Relaxed point defects in Ca3Si2P4 (P21/c)

Each is one defect in a periodic cell, named by the atoms that it adds and removes. Nearby atoms may have rearranged, and its site needn't be the most stable one. Unless it was free, the lattice is the bulk crystal's, which may come from another functional.

Ge in place of one P atom (Ca72GeP95Si48, atomic moments summing to 0.4 μB), relaxed in r2SCAN:
216
Lattice="9.0364 0 12.8769 0 17.2406 0 -16.7569 0 6.4309" pbc="T T T"
P -0.239 11.813 1.41
P -0.706 7.542 1.557
P -0.59 16.199 1.646
P -4.167 1.185 1.682
P -1.044 3.207 1.794
P -4.248 5.186 1.78
Si 1.196 13.09 2.609
Si -5.912 13.077 2.666
Si -2.719 2.216 3.035
Ca -2.774 11.797 3.14
Ca -3.074 16.171 3.141
Ca -3.127 7.629 3.193
Ca 0.54 9.536 3.193
Ca -6.533 9.621 3.246
Ca -6.595 1.079 3.294
Ca 0.5 1.068 3.299
Ca 0.215 5.442 3.303
Ca -6.878 5.455 3.297
Si -6.946 15.029 3.399
Si 0.138 15.018 3.381
Si -3.749 4.169 3.768
P -8.619 14.032 4.638
P -1.55 14.067 4.642
Ge 1.744 12.002 4.691
P -5.412 12.061 4.653
P -9.082 1.062 4.783
P -1.989 1.07 4.787
P 1.594 16.033 4.753
P -5.505 16.066 4.755
P -12.54 7.439 4.892
P -5.449 7.446 4.901
P 1.646 7.431 4.905
P -8.958 9.68 4.864
P -1.85 9.698 4.871
P -12.629 3.44 4.995
P -5.538 3.443 4.998
P 1.557 3.432 5.002
P -9.422 5.412 5.009
P -2.33 5.417 5.011
Si -14.288 12.783 5.857
Si -7.2 12.786 5.882
Si -0.131 12.859 5.924
Si -11.096 6.405 6.249
Si -4.004 6.409 6.253
Si 3.094 6.394 6.255
Ca -11.444 9.693 6.347
Ca -11.165 14.072 6.339
Ca -11.509 0.995 6.399
Ca -4.419 0.999 6.406
Ca 2.672 0.993 6.404
Ca -4.348 9.704 6.359
Ca 2.768 9.657 6.394
Ca -4.075 14.073 6.353
Ca 3.02 14.108 6.444
Ca -15.255 3.166 6.512
Ca -8.164 3.168 6.516
Ca -1.074 3.173 6.522
Ca -14.969 7.531 6.496
Ca -7.878 7.542 6.51
Ca -0.785 7.552 6.515
Ca -14.915 16.242 6.45
Ca -7.825 16.241 6.465
Ca -0.737 16.256 6.467
Si -15.32 10.827 6.599
Si -8.226 10.831 6.612
Si -1.126 10.859 6.623
Si 2.056 4.448 6.99
Si -12.128 4.453 6.984
Si -5.036 4.456 6.986
P -9.901 11.824 7.847
P -13.773 13.813 7.82
P -13.876 9.787 7.95
P -2.822 11.829 7.872
P 4.282 11.825 7.867
P -6.703 13.802 7.872
P 0.361 13.823 7.915
P 3.828 7.534 8.013
P -10.365 7.558 7.997
P -3.274 7.561 8.002
P -6.781 9.798 7.968
P 0.306 9.806 7.979
P -13.831 1.172 8.113
P -6.742 1.176 8.119
P 0.353 1.182 8.123
P -10.253 16.175 8.083
P -3.165 16.178 8.094
P 3.938 16.197 8.109
P -10.71 3.204 8.225
P -3.621 3.207 8.23
P 3.474 3.2 8.232
P -13.916 5.179 8.213
P -6.823 5.181 8.217
P 0.271 5.183 8.219
Si -8.492 13.074 9.099
Si -1.423 13.081 9.13
Si 5.699 13.071 9.108
Si -12.385 2.207 9.465
Si -5.294 2.21 9.471
Si 1.801 2.213 9.476
Ca -12.427 11.771 9.529
Ca -12.789 7.62 9.618
Ca -5.7 7.622 9.623
Ca 1.392 7.624 9.628
Ca -5.361 11.792 9.574
Ca 1.724 11.791 9.575
Ca -12.74 16.151 9.573
Ca -5.652 16.16 9.578
Ca 1.439 16.174 9.592
Ca -9.17 1.074 9.727
Ca -2.079 1.078 9.734
Ca 5.023 1.086 9.746
Ca -9.449 5.45 9.73
Ca 4.733 5.44 9.744
Ca -2.36 5.452 9.735
Ca -9.103 9.616 9.679
Ca -2.02 9.621 9.686
Ca 5.077 9.62 9.688
Si -9.528 15.024 9.833
Si 4.669 15.026 9.847
Si -2.45 15.033 9.853
Si -13.414 4.161 10.199
Si -6.322 4.164 10.204
Si 0.769 4.166 10.208
P -7.991 12.06 11.086
P -0.907 12.06 11.103
P 6.201 12.063 11.097
P -11.207 14.028 11.079
P -4.12 14.036 11.097
P 2.991 14.035 11.083
P -11.657 1.057 11.215
P -4.566 1.061 11.222
P 2.528 1.065 11.229
P -8.082 16.059 11.187
P -0.991 16.063 11.198
P 6.115 16.06 11.197
P -8.021 7.44 11.333
P -0.934 7.443 11.338
P 6.158 7.441 11.335
P -11.516 9.668 11.298
P -4.446 9.682 11.306
P 2.649 9.686 11.309
P -8.111 3.439 11.433
P -1.02 3.441 11.437
P 6.077 3.434 11.44
P -11.992 5.407 11.44
P -4.903 5.411 11.446
P 2.186 5.414 11.452
Si -9.78 12.783 12.316
Si -2.694 12.786 12.329
Si 4.411 12.786 12.326
Si -6.577 6.405 12.686
Si 0.512 6.409 12.691
Si 7.601 6.398 12.681
Ca -6.99 0.997 12.837
Ca 0.1 1 12.846
Ca 7.196 0.998 12.849
Ca -6.932 9.697 12.791
Ca 0.16 9.699 12.797
Ca 7.253 9.696 12.793
Ca -6.654 14.071 12.792
Ca 0.44 14.071 12.795
Ca 7.545 14.073 12.802
Ca -10.738 3.165 12.947
Ca -10.445 7.538 12.946
Ca -3.362 7.543 12.948
Ca -10.398 16.243 12.899
Ca -3.309 16.242 12.909
Ca 3.792 16.243 12.911
Ca -3.645 3.168 12.951
Ca 3.443 3.172 12.961
Ca 3.73 7.545 12.953
Si -10.803 10.827 13.047
Si -3.718 10.831 13.057
Si 3.38 10.835 13.059
Si -7.609 4.454 13.42
Si -0.518 4.456 13.425
Si 6.574 4.451 13.427
P -5.393 11.825 14.297
P 1.706 11.829 14.299
P -9.276 13.799 14.302
P -2.182 13.8 14.311
P 4.912 13.801 14.312
P -5.848 7.557 14.435
P 1.242 7.561 14.44
P -9.358 9.798 14.407
P -2.268 9.798 14.407
P 4.828 9.801 14.413
P -5.735 16.181 14.52
P 1.36 16.178 14.525
P -9.312 1.175 14.551
P -2.221 1.18 14.555
P -9.399 5.176 14.649
P -6.191 3.204 14.661
P 0.899 3.209 14.67
P -2.305 5.181 14.655
Si -3.971 13.075 15.533
Si -7.864 2.209 15.902
Si -0.775 2.213 15.91
Ca -7.933 11.786 16.006
Ca -0.839 11.788 16.008
Ca -8.217 16.16 16.011
Ca -1.126 16.164 16.013
Ca -8.275 7.618 16.051
Ca -1.182 7.621 16.059
Ca -4.592 9.615 16.114
Ca -4.648 1.079 16.165
Ca -4.931 5.45 16.166
Si -5.001 15.029 16.265
Si -8.895 4.161 16.635
Si -1.804 4.166 16.643
P -3.464 12.055 17.512
P -6.676 14.03 17.501
P -3.554 16.065 17.614
P -7.136 1.062 17.653
P -7.018 9.672 17.731
P -7.478 5.41 17.877

Co in place of one Si atom (Ca36CoP48Si23, charge -1, atomic moments summing to 1.8 μB), loosely relaxed in r2SCAN:
108
Lattice="-9.6652 0 6.4334 1.9447 0 12.8744 0 17.2406 0" pbc="T T T"
P -0.235 11.824 1.424
P -0.691 7.555 1.566
P -0.582 16.19 1.633
P -1.048 3.208 1.787
Si -2.723 2.216 3.034
Ca -3.111 7.652 3.186
Ca -2.76 11.833 3.164
Ca -3.064 16.145 3.153
Ca 0.489 1.054 3.293
Ca 0.215 5.447 3.296
Si 0.084 14.99 3.407
Si -3.749 4.173 3.76
P -1.619 14.081 4.607
P -5.415 12.054 4.65
P -5.522 16.073 4.747
P -1.99 1.082 4.789
P -5.436 7.44 4.887
P -1.84 9.722 4.903
P -5.54 3.441 4.994
P -2.33 5.422 5.004
Si -7.195 12.787 5.891
Co -0.056 12.873 5.859
Si -4.001 6.408 6.251
Ca -4.046 14.073 6.332
Ca -4.419 0.986 6.4
Ca -4.344 9.717 6.369
Ca -8.17 3.167 6.508
Ca -1.071 3.173 6.516
Ca -7.877 7.547 6.495
Ca -0.778 7.559 6.513
Ca -7.83 16.23 6.466
Ca -0.757 16.179 6.459
Si -8.233 10.831 6.613
Si -1.055 10.921 6.621
Si -5.037 4.453 6.98
P -6.781 9.772 7.942
P -2.777 11.83 7.865
P -6.696 13.807 7.861
P 0.38 13.787 7.918
P -3.267 7.554 8.002
P 0.31 9.791 7.985
P -6.742 1.186 8.115
P 0.342 1.175 8.112
P -3.179 16.183 8.104
P -3.619 3.204 8.222
P -6.826 5.182 8.213
P 0.268 5.187 8.217
Si -8.472 13.06 9.136
Si -1.381 13.096 9.125
Si -5.293 2.211 9.469
Ca -5.699 7.627 9.618
Ca 1.404 7.632 9.621
Ca -5.413 11.776 9.586
Ca -5.668 16.149 9.588
Ca 1.413 16.129 9.582
Ca -2.079 1.066 9.735
Ca -2.356 5.449 9.731
Ca -2.016 9.631 9.689
Ca -9.091 9.656 9.691
Si -2.451 15.025 9.855
Si -6.324 4.164 10.198
Si 0.769 4.163 10.199
P -7.942 11.999 11.05
P -0.919 12.06 11.113
P -4.131 14.031 11.089
P -4.569 1.071 11.226
P -8.105 16.042 11.187
P -1.009 16.068 11.216
P -8.022 7.434 11.327
P -0.923 7.438 11.33
P -4.427 9.665 11.307
P -8.112 3.435 11.433
P -1.022 3.439 11.434
P -4.904 5.414 11.438
Si -2.709 12.787 12.328
Si -6.577 6.407 12.684
Si 0.521 6.409 12.689
Ca -7.005 0.971 12.836
Ca 0.103 0.986 12.847
Ca -6.942 9.73 12.769
Ca 0.161 9.711 12.804
Ca -6.726 14.024 12.797
Ca 0.437 14.068 12.807
Ca -3.336 16.228 12.913
Ca -3.648 3.174 12.955
Ca -3.348 7.55 12.951
Si -3.72 10.827 13.061
Si -7.609 4.453 13.416
Si -0.516 4.457 13.417
P -5.392 11.816 14.309
P -2.192 13.803 14.302
P -5.841 7.558 14.428
P -2.268 9.806 14.423
P -5.76 16.163 14.521
P -2.226 1.188 14.55
P -6.198 3.199 14.657
P -2.3 5.196 14.653
Si -3.973 13.074 15.542
Si -7.876 2.204 15.901
Ca -7.957 11.811 16.009
Ca -4.595 9.626 16.128
Ca -4.661 1.063 16.157
Ca -4.928 5.449 16.158
Si -5.017 15.023 16.274
P -6.678 14.026 17.525
P -7.144 1.063 17.652
P -7.027 9.683 17.734
P -7.476 5.413 17.872

Co in place of one Si atom (Ca36CoP48Si23, charge +1), loosely relaxed in r2SCAN:
108
Lattice="-9.6652 0 6.4334 1.9447 0 12.8744 0 17.2406 0" pbc="T T T"
P -0.162 11.793 1.407
P -0.729 7.535 1.583
P -0.582 16.19 1.645
P -1.048 3.212 1.792
Si -2.722 2.217 3.034
Ca -3.071 16.175 3.135
Ca -3.149 7.61 3.198
Ca -2.816 11.778 3.153
Ca 0.204 5.436 3.316
Si 0.144 15.044 3.394
Si -3.755 4.17 3.772
P -1.525 14.023 4.622
P -5.426 12.054 4.662
P -5.492 16.065 4.748
P -1.988 1.069 4.782
P -5.486 7.469 4.93
P -1.866 9.678 4.871
P -5.545 3.447 5.002
P -2.351 5.427 5.024
Si -7.272 12.673 5.889
Si -0.107 12.78 5.863
Si -4.026 6.417 6.267
Ca -4.331 9.725 6.331
Ca -4.078 14.082 6.346
Ca -4.412 1.004 6.403
Ca -8.165 3.159 6.508
Ca -1.076 3.171 6.516
Ca -7.93 7.431 6.534
Ca -0.794 7.536 6.524
Ca -7.818 16.239 6.454
Ca -0.729 16.247 6.456
Si -1.133 10.835 6.621
Co -8.267 10.819 6.691
Si -5.042 4.453 6.991
P -6.7 13.768 7.832
P -6.839 9.806 7.863
P -2.807 11.83 7.856
P 0.399 13.8 7.85
P -3.292 7.58 8.003
P 0.318 9.796 7.976
P -6.737 1.181 8.115
P 0.35 1.179 8.115
P -3.148 16.174 8.084
P -3.617 3.216 8.234
P -6.832 5.175 8.23
P 0.264 5.187 8.22
Si -8.47 13.108 9.09
Si -1.381 13.074 9.096
Si -5.29 2.215 9.471
Ca -5.683 7.59 9.648
Ca 1.391 7.61 9.606
Ca -5.348 11.813 9.559
Ca -5.632 16.178 9.571
Ca 1.441 16.162 9.573
Ca -9.164 1.085 9.73
Ca -2.072 1.075 9.733
Ca -2.356 5.461 9.727
Ca -9.144 9.564 9.697
Ca -2.015 9.627 9.684
Si -2.417 15.026 9.834
Si -6.325 4.163 10.218
Si 0.761 4.165 10.202
P -7.98 12.047 11.056
P -0.875 12.056 11.093
P -4.093 14.028 11.068
P -4.561 1.063 11.22
P -8.064 16.061 11.177
P -0.978 16.061 11.193
P -8.026 7.448 11.336
P -0.919 7.462 11.328
P -4.452 9.688 11.287
P -8.112 3.442 11.445
P -1.03 3.445 11.432
P -4.902 5.414 11.457
Si -2.675 12.786 12.319
Si -6.577 6.412 12.696
Si 0.498 6.402 12.691
Ca -6.985 0.998 12.846
Ca 0.1 1.005 12.839
Ca -6.925 9.703 12.791
Ca 0.156 9.69 12.828
Ca -6.641 14.073 12.781
Ca 0.454 14.087 12.786
Ca -3.36 7.54 12.94
Ca -3.306 16.246 12.901
Ca -3.647 3.165 12.954
Si -3.717 10.835 13.044
Si -0.527 4.449 13.423
Si -7.608 4.457 13.429
P -5.389 11.826 14.29
P -2.176 13.793 14.311
P -5.843 7.572 14.442
P -2.266 9.792 14.394
P -5.732 16.163 14.531
P -2.224 1.183 14.555
P -6.189 3.212 14.671
P -2.315 5.183 14.656
Si -3.972 13.069 15.541
Si -7.867 2.212 15.902
Ca -7.925 11.825 15.997
Ca -4.561 9.641 16.113
Ca -4.649 1.073 16.168
Ca -4.93 5.455 16.164
Si -5 15.018 16.286
P -6.681 14.014 17.516
P -7.139 1.06 17.651
P -6.927 9.776 17.833
P -7.484 5.417 17.882

Co in place of one Si atom (Ca36CoP48Si23, charge +3), loosely relaxed in r2SCAN:
108
Lattice="-9.6652 0 6.4334 1.9447 0 12.8744 0 17.2406 0" pbc="T T T"
P -0.118 11.729 1.218
P -0.712 7.55 1.521
P -0.582 16.138 1.6
P -1.051 3.208 1.772
Si -2.731 2.213 3.009
Ca -3.078 16.169 3.097
Ca -3.148 7.594 3.183
Ca -2.834 11.816 3.156
Ca 0.483 1.056 3.265
Ca 0.189 5.421 3.299
Si 0.136 15.003 3.341
Si -3.769 4.162 3.748
P -5.462 12.062 4.614
P -1.523 14.016 4.601
P -2.007 1.048 4.747
P -5.506 16.037 4.71
P -5.521 7.498 4.892
P -1.886 9.709 4.853
P -5.56 3.443 4.977
P -2.377 5.433 5.001
Si -7.115 13.017 5.811
Si -0.126 12.794 5.884
Si -4.059 6.418 6.239
Ca -4.352 9.734 6.331
Ca -4.022 14.091 6.324
Ca -4.43 0.996 6.38
Ca -7.823 16.283 6.429
Ca -0.747 16.27 6.433
Ca -8.177 3.141 6.487
Ca -1.115 3.14 6.474
Ca -0.84 7.522 6.464
Ca -7.862 7.254 6.589
P -8.573 10.165 6.571
Si -1.133 10.833 6.627
Si -5.052 4.439 6.966
Co -7.523 11.753 7.55
P -2.827 11.812 7.834
P -6.879 9.704 7.92
P -6.552 13.803 7.874
P 0.35 13.833 7.856
P -3.315 7.584 7.972
P 0.327 9.771 7.976
P -6.747 1.17 8.106
P 0.339 1.185 8.085
P -3.163 16.185 8.068
P -3.63 3.21 8.211
P -6.832 5.14 8.232
P 0.202 5.116 8.173
Si -1.431 13.079 9.084
Si -8.424 13.025 9.167
Ca 1.285 7.43 9.44
Si -5.293 2.2 9.455
Ca 1.425 16.202 9.535
Ca -2.03 9.606 9.648
Ca -5.27 11.831 9.64
Ca -5.637 16.178 9.576
Ca -2.079 1.084 9.71
Ca -2.382 5.44 9.705
Ca -5.666 7.534 9.669
Ca -9.166 9.58 9.722
Si -2.44 15.04 9.819
Si -6.335 4.135 10.218
Si 0.737 4.14 10.179
P -8.001 12.014 11.126
P -0.896 12.031 11.058
P -4.098 14.042 11.087
P -8.091 16.017 11.142
P -4.563 1.056 11.204
P -0.986 16.057 11.165
P -8.039 7.447 11.313
P -0.905 7.477 11.296
P -4.447 9.646 11.29
P -8.137 3.432 11.418
P -1.044 3.451 11.419
P -4.924 5.392 11.474
Si -2.687 12.777 12.309
Si 0.5 6.391 12.648
Si -6.602 6.407 12.692
Ca 0.417 14.081 12.736
Ca -7.003 0.998 12.804
Ca 0.089 1.004 12.815
Ca -6.933 9.682 12.782
Ca 0.034 9.671 12.817
Ca -6.652 14.087 12.766
Ca -3.655 3.15 12.944
Ca -3.369 7.499 12.931
Ca -3.303 16.259 12.888
Si -3.74 10.82 13.031
Si -7.637 4.437 13.399
Si -0.529 4.445 13.408
P -5.426 11.794 14.3
P -2.182 13.783 14.291
P -2.284 9.793 14.406
P -2.231 1.179 14.536
P -5.861 7.574 14.452
P -5.747 16.188 14.481
P -6.209 3.213 14.643
P -2.314 5.185 14.633
Si -3.992 13.079 15.491
Si -7.875 2.205 15.874
Ca -8.002 11.892 15.912
Ca -4.66 1.08 16.145
Ca -4.93 5.433 16.13
Ca -4.536 9.607 16.051
Si -5.013 15.045 16.211
P -6.705 14.05 17.474
P -7.15 1.06 17.627
P -7.492 5.427 17.828

Co in place of one Si atom (Ca36CoP48Si23, charge -3, atomic moments summing to 1.7 μB), relaxed in r2SCAN:
108
Lattice="-9.6652 0 6.4334 1.9447 0 12.8744 0 17.2406 0" pbc="T T T"
P -0.225 11.84 1.434
P -0.691 7.562 1.564
P -0.568 16.188 1.616
P -1.05 3.209 1.788
Si -2.726 2.211 3.036
Ca -3.05 16.135 3.146
Ca -3.106 7.676 3.205
Ca -2.72 11.83 3.224
Ca 0.483 1.046 3.282
Ca 0.209 5.461 3.302
Si 0.081 14.995 3.423
Si -3.751 4.17 3.759
P -5.407 12.053 4.648
P -1.637 14.133 4.597
P -5.516 16.068 4.744
P -1.991 1.083 4.787
P -5.45 7.433 4.889
P -1.868 9.639 4.886
P -5.54 3.425 4.992
P -2.335 5.407 5.007
Co -0.03 12.903 5.744
Si -7.18 12.794 5.899
Si -4.006 6.409 6.248
Ca -4.007 14.04 6.343
Ca -4.407 0.965 6.406
Ca -4.3 9.727 6.377
Ca -8.173 3.159 6.506
Ca -1.071 3.161 6.519
Ca -7.881 7.569 6.496
Ca -0.795 7.597 6.527
Si -0.993 11.018 6.525
Ca -0.737 16.097 6.46
Ca -7.827 16.208 6.458
Si -8.227 10.843 6.623
Si -5.04 4.451 6.973
P -6.774 9.772 7.934
P -2.808 11.791 7.894
P -6.679 13.823 7.852
P 0.382 13.813 7.908
P -3.287 7.536 8.014
P 0.282 9.757 8
P -6.739 1.182 8.107
P 0.338 1.166 8.116
P -3.175 16.177 8.108
P -3.624 3.205 8.223
P -6.828 5.18 8.212
P 0.268 5.181 8.217
Si -1.375 13.094 9.081
Si -8.442 13.069 9.164
Si -5.298 2.208 9.467
Ca -5.709 7.646 9.626
Ca 1.382 7.665 9.611
Ca -5.388 11.79 9.587
Ca -5.662 16.131 9.588
Ca 1.392 16.076 9.57
Ca -2.083 1.047 9.732
Ca -2.351 5.454 9.739
Ca -9.09 9.707 9.723
Ca -2.013 9.66 9.669
Si -2.447 15.004 9.858
Si -6.324 4.166 10.199
Si 0.773 4.159 10.196
P -7.861 12.012 11.037
P -0.924 12.074 11.114
P -4.137 14.046 11.105
P -4.574 1.071 11.225
P -8.09 16.083 11.168
P -1.015 16.069 11.225
P -8.025 7.438 11.334
P -0.928 7.436 11.349
P -4.435 9.653 11.322
P -8.114 3.434 11.431
P -1.019 3.43 11.434
P -4.905 5.416 11.442
Si -2.712 12.785 12.323
Si -6.578 6.418 12.69
Si 0.521 6.411 12.694
Ca -7.011 0.955 12.84
Ca 0.154 9.735 12.805
Ca -6.983 9.772 12.78
Ca -6.813 14.004 12.805
Ca 0.434 14.057 12.811
Ca 0.104 0.964 12.853
Ca -3.339 16.205 12.92
Ca -3.65 3.168 12.958
Ca -3.344 7.571 12.967
Si -3.728 10.829 13.063
Si -7.609 4.456 13.414
Si -0.517 4.456 13.416
P -5.394 11.82 14.317
P -2.185 13.785 14.306
P -5.84 7.56 14.437
P -2.268 9.825 14.432
P -5.762 16.149 14.522
P -2.232 1.187 14.551
P -6.2 3.198 14.656
P -2.302 5.194 14.65
Si -3.967 13.07 15.543
Si -7.878 2.192 15.899
Ca -8.004 11.822 15.972
Ca -4.592 9.641 16.137
Ca -4.669 1.043 16.152
Ca -4.932 5.451 16.164
Si -5.018 15.016 16.278
P -6.675 14.004 17.525
P -7.149 1.052 17.65
P -7.031 9.708 17.738
P -7.476 5.411 17.87

Co in place of one Si atom (Ca36CoP48Si23, charge -2, atomic moments summing to 2.4 μB), relaxed in r2SCAN:
108
Lattice="-9.6652 0 6.4334 1.9447 0 12.8744 0 17.2406 0" pbc="T T T"
P -0.225 11.842 1.427
P -0.695 7.556 1.565
P -0.57 16.199 1.62
P -1.049 3.206 1.788
Si -2.725 2.209 3.033
Ca -3.117 7.652 3.193
Ca -2.734 11.824 3.194
Ca -3.045 16.134 3.154
Ca 0.493 1.059 3.287
Ca 0.21 5.455 3.299
Si 0.092 15.005 3.405
Si -3.751 4.165 3.762
P -5.407 12.052 4.646
P -1.599 14.107 4.601
P -5.512 16.067 4.743
P -1.985 1.082 4.785
P -5.453 7.435 4.888
P -1.876 9.642 4.883
P -5.541 3.431 4.995
P -2.335 5.41 5.006
Si -7.184 12.79 5.891
Co -0.056 12.866 5.876
Si -4.008 6.408 6.246
Ca -4.022 14.056 6.335
Ca -4.407 0.978 6.397
Ca -4.324 9.715 6.377
Ca -8.17 3.167 6.507
Ca -1.07 3.166 6.516
Ca -7.883 7.557 6.5
Ca -0.793 7.569 6.523
Ca -7.825 16.219 6.458
Ca -0.735 16.15 6.45
Si -8.23 10.84 6.618
Si -1.067 10.915 6.574
Si -5.039 4.452 6.977
P -6.783 9.775 7.944
P -2.809 11.809 7.889
P -6.681 13.817 7.851
P 0.397 13.844 7.943
P -3.283 7.537 8.008
P 0.289 9.757 7.993
P -6.734 1.183 8.105
P 0.345 1.173 8.115
P -3.169 16.183 8.099
P -3.62 3.205 8.222
P -6.828 5.181 8.213
P 0.266 5.179 8.218
Si -8.452 13.077 9.142
Si -1.378 13.096 9.099
Si -5.293 2.211 9.467
Ca -5.705 7.634 9.62
Ca 1.387 7.643 9.616
Ca -5.398 11.789 9.588
Ca -5.657 16.144 9.587
Ca 1.41 16.119 9.591
Ca -2.077 1.059 9.733
Ca -2.355 5.45 9.737
Ca -2.022 9.644 9.668
Ca -9.103 9.683 9.703
Si -2.449 15.016 9.853
Si -6.324 4.166 10.199
Si 0.77 4.159 10.198
P -7.912 12.025 11.039
P -0.921 12.067 11.107
P -4.13 14.041 11.099
P -4.567 1.072 11.223
P -8.089 16.076 11.166
P -1.015 16.068 11.218
P -8.026 7.439 11.33
P -0.93 7.439 11.342
P -4.439 9.659 11.315
P -8.113 3.437 11.431
P -1.02 3.434 11.436
P -4.906 5.416 11.441
Si -2.709 12.786 12.325
Si -6.58 6.414 12.687
Si 0.516 6.41 12.692
Ca -7.007 0.968 12.831
Ca 0.104 0.976 12.846
Ca -6.963 9.744 12.783
Ca 0.158 9.722 12.809
Ca -6.767 14.031 12.788
Ca 0.437 14.068 12.806
Ca -3.335 16.218 12.917
Ca -3.647 3.171 12.955
Ca -3.351 7.56 12.958
Si -3.73 10.83 13.06
Si -7.609 4.455 13.416
Si -0.517 4.455 13.419
P -5.397 11.825 14.31
P -2.184 13.792 14.305
P -5.843 7.555 14.436
P -2.271 9.819 14.425
P -2.227 1.182 14.549
P -5.759 16.162 14.523
P -6.196 3.197 14.653
P -2.305 5.188 14.654
Si -3.968 13.072 15.541
Si -7.871 2.201 15.9
Ca -7.984 11.811 15.989
Ca -4.598 9.634 16.127
Ca -4.658 1.055 16.159
Ca -4.933 5.446 16.163
Si -5.014 15.02 16.274
P -6.672 14.015 17.522
P -7.141 1.063 17.653
P -7.028 9.696 17.737
P -7.48 5.412 17.872

Co in place of one Si atom (Ca36CoP48Si23, atomic moments summing to 2.4 μB), loosely relaxed in r2SCAN:
108
Lattice="-9.6652 0 6.4334 1.9447 0 12.8744 0 17.2406 0" pbc="T T T"
P -0.252 11.814 1.428
P -0.694 7.553 1.567
P -0.587 16.194 1.638
P -1.049 3.212 1.785
Si -2.721 2.219 3.03
Ca -3.077 16.169 3.149
Ca -3.126 7.615 3.167
Ca -2.781 11.821 3.169
Ca 0.491 1.075 3.286
Ca 0.219 5.443 3.293
Si 0.107 15.019 3.401
Si -3.752 4.17 3.762
P -1.591 14.098 4.636
P -5.417 12.056 4.655
P -5.524 16.082 4.749
P -1.99 1.082 4.786
P -5.438 7.437 4.888
P -1.85 9.69 4.896
P -5.54 3.442 4.997
P -2.329 5.419 5.004
Si -7.202 12.786 5.894
Co -0.106 12.868 5.867
Si -4.001 6.406 6.252
Ca -4.074 14.095 6.326
Ca -4.416 0.998 6.402
Ca -4.372 9.695 6.363
Ca -8.166 3.168 6.513
Ca -1.072 3.174 6.515
Ca -7.874 7.534 6.504
Ca -0.774 7.501 6.52
Ca -7.833 16.246 6.468
Ca -0.743 16.243 6.465
Si -8.236 10.827 6.617
Si -1.069 10.792 6.626
Si -5.036 4.454 6.983
P -2.713 11.855 7.787
P -6.708 13.801 7.876
P 0.382 13.795 7.902
P -3.266 7.556 8.002
P -6.787 9.779 7.959
P 0.33 9.783 7.984
P -6.739 1.186 8.113
P 0.347 1.181 8.115
P -3.168 16.178 8.093
P -3.617 3.208 8.224
P -6.826 5.181 8.215
P 0.269 5.181 8.22
Si -8.507 13.065 9.119
Si -1.361 13.1 9.131
Si -5.292 2.215 9.467
Ca -5.7 7.615 9.619
Ca 1.415 7.602 9.634
Ca -5.427 11.781 9.595
Ca -5.657 16.163 9.583
Ca 1.427 16.151 9.589
Ca -2.08 1.073 9.729
Ca -2.359 5.444 9.731
Ca -9.095 9.626 9.686
Ca -2.013 9.611 9.693
Si -2.447 15.026 9.847
Si -6.323 4.166 10.201
Si 0.768 4.162 10.204
P -8.005 12.025 11.089
P -0.915 12.052 11.105
P -4.124 14.024 11.083
P -4.566 1.07 11.22
P -8.093 16.06 11.18
P -1.006 16.065 11.206
P -8.022 7.438 11.331
P -0.924 7.436 11.325
P -4.429 9.679 11.296
P -8.112 3.437 11.432
P -1.023 3.441 11.434
P -4.903 5.417 11.441
Si -2.701 12.789 12.33
Si -6.576 6.406 12.687
Si 0.52 6.407 12.688
Ca -6.995 0.989 12.836
Ca 0.101 0.999 12.844
Ca -6.923 9.712 12.775
Ca 0.157 9.697 12.802
Ca -6.713 14.054 12.801
Ca 0.437 14.074 12.802
Ca -3.351 7.542 12.946
Ca -3.333 16.241 12.908
Ca -3.65 3.173 12.95
Si -3.716 10.829 13.06
Si -7.61 4.453 13.416
Si -0.52 4.457 13.417
P -5.394 11.819 14.302
P -2.191 13.805 14.311
P -5.838 7.558 14.431
P -2.267 9.803 14.422
P -2.227 1.192 14.55
P -5.753 16.173 14.524
P -6.194 3.205 14.657
P -2.306 5.188 14.651
Si -3.978 13.075 15.543
Si -7.869 2.21 15.901
Ca -7.941 11.81 16.023
Ca -4.593 9.619 16.125
Ca -4.66 1.08 16.157
Ca -4.926 5.443 16.159
Si -5.015 15.029 16.274
P -6.677 14.033 17.528
P -7.143 1.068 17.654
P -7.024 9.676 17.739
P -7.474 5.408 17.879
